Relaxed crystal structures

Mg3NbO4 (I-43m), relaxed in r2SCAN:
{"group": "I-43m", "cell": {"a": 8.569}, "sites": [["Nb", "8c", 0.1104, 0.1104, 0.1104], ["O", "8c", 0.8547, 0.8547, 0.8547], ["O", "24g", 0.1217, 0.1217, 0.378], ["Mg", "24g", 0.3727, 0.3727, 0.1193]]}

Na3NbO4 (I-43m), relaxed in r2SCAN:
{"group": "I-43m", "cell": {"a": 9.171}, "sites": [["Nb", "8c", 0.132, 0.132, 0.132], ["O", "8c", 0.8951, 0.8951, 0.8951], ["O", "24g", 0.1195, 0.1195, 0.3369], ["Na", "24g", 0.3734, 0.3734, 0.1188]]}

Na12Li3Nb4O16 (I-43m), relaxed in r2SCAN:
{"group": "I-43m", "cell": {"a": 9.216}, "sites": [["Nb", "8c", 0.1225, 0.1225, 0.1225], ["O", "8c", 0.8873, 0.8873, 0.8873], ["O", "24g", 0.1117, 0.1117, 0.3396], ["Na", "24g", 0.3577, 0.3577, 0.1378], ["Li", "6b", 0, 0.5, 0.5]]}

LiCaNb3O6 (P-6c2), relaxed in r2SCAN:
{"group": "P-6c2", "cell": {"a": 5.084, "c": 11.31}, "sites": [["Ca", "2a", 0, 0, 0], ["Li", "2c", "1/3", "2/3", 0], ["Nb", "6k", 0.3369, 0.0024, 0.25], ["O", "12l", 0.66, -0.0098, 0.1345]]}

Na2LiNb2O6 (C2/m), relaxed in r2SCAN:
{"group": "C2/m", "cell": {"a": 5.181, "b": 9.314, "c": 5.636, "beta": 103.89}, "sites": [["Li", "2a", 0, 0, 0], ["Nb", "4g", 0, 0.3465, 0], ["Na", "4h", 0, 0.1565, 0.5], ["O", "8j", 0.2402, 0.1828, 0.1984], ["O", "4i", 0.7274, 0, 0.2072]]}

Li3NbO4 (P-1), relaxed in r2SCAN:
{"group": "P-1", "cell": {"a": 5.446, "b": 5.391, "c": 6.093, "alpha": 92.2, "beta": 95.06, "gamma": 86.26}, "sites": [["Nb", "2i", 0.7729, 0.5854, 0.1432], ["Li", "2i", 0.5717, 0.0779, 0.1949], ["Li", "2i", 0.3294, 0.5777, 0.3378], ["Li", "2i", 0.0039, 0.1712, 0.3736], ["O", "2i", 0.4481, 0.7425, 0.0816], ["O", "2i", 0.1148, 0.3727, 0.157], ["O", "2i", 0.887, 0.8488, 0.3133], ["O", "2i", 0.6812, 0.3688, 0.3566]]}

Li3NbO4 (C2/m), relaxed in r2SCAN:
{"group": "C2/m", "cell": {"a": 8.704, "b": 6.662, "c": 5.923, "beta": 90.06}, "sites": [["Li", "4i", 0.0942, 0, 0.1796], ["Li", "8j", 0.1208, 0.2571, 0.6575], ["Nb", "4i", 0.3532, 0, 0.8334], ["O", "4i", 0.1371, 0, 0.8426], ["O", "4i", 0.3901, 0, 0.1521], ["O", "8j", 0.1233, 0.2628, 0.3281]]}

Li7Nb2O8 (P-1), relaxed in r2SCAN:
{"group": "P-1", "cell": {"a": 5.152, "b": 5.183, "c": 6.428, "alpha": 96.84, "beta": 100.99, "gamma": 81.63}, "sites": [["Li", "1a", 0, 0, 0], ["Nb", "2i", 0.7876, 0.5568, 0.1309], ["Li", "2i", 0.5342, 0.1094, 0.1952], ["Li", "2i", 0.3356, 0.5968, 0.3421], ["Li", "2i", 0.0348, 0.1942, 0.4148], ["O", "2i", 0.3991, 0.7463, 0.0684], ["O", "2i", 0.1486, 0.3182, 0.1658], ["O", "2i", 0.914, 0.8631, 0.2783], ["O", "2i", 0.7003, 0.4122, 0.369]]}

Li3NbO4 (C2/m), relaxed in r2SCAN:
{"group": "C2/m", "cell": {"a": 10.298, "b": 11.933, "c": 5.136, "beta": 109.24}, "sites": [["Nb", "4g", 0, 0.1419, 0], ["Nb", "4i", 0.2717, 0, 0.0193], ["Li", "4g", 0, 0.3769, 0], ["Li", "4e", 0.25, 0.25, 0], ["Li", "4h", 0, 0.2697, 0.5], ["Li", "2c", 0, 0, 0.5], ["Li", "2d", 0, 0.5, 0.5], ["Li", "8j", 0.2576, 0.1333, 0.5174], ["O", "4i", 0.1174, 0, 0.2213], ["O", "8j", 0.1166, 0.2435, 0.245], ["O", "4i", 0.6352, 0, 0.237], ["O", "8j", 0.8751, 0.1189, 0.2194], ["O", "8j", 0.3686, 0.118, 0.2438]]}

YNbO4 (P2/c), relaxed in SCAN:
{"group": "P2/c", "cell": {"a": 5.1, "b": 5.419, "c": 5.306, "beta": 95.53}, "sites": [["Y", "2e", 0, 0.7587, 0.25], ["Nb", "2f", 0.5, 0.295, 0.25], ["O", "4g", 0.2638, 0.4403, 0.4795], ["O", "4g", 0.2535, 0.0786, 0.0941]]}
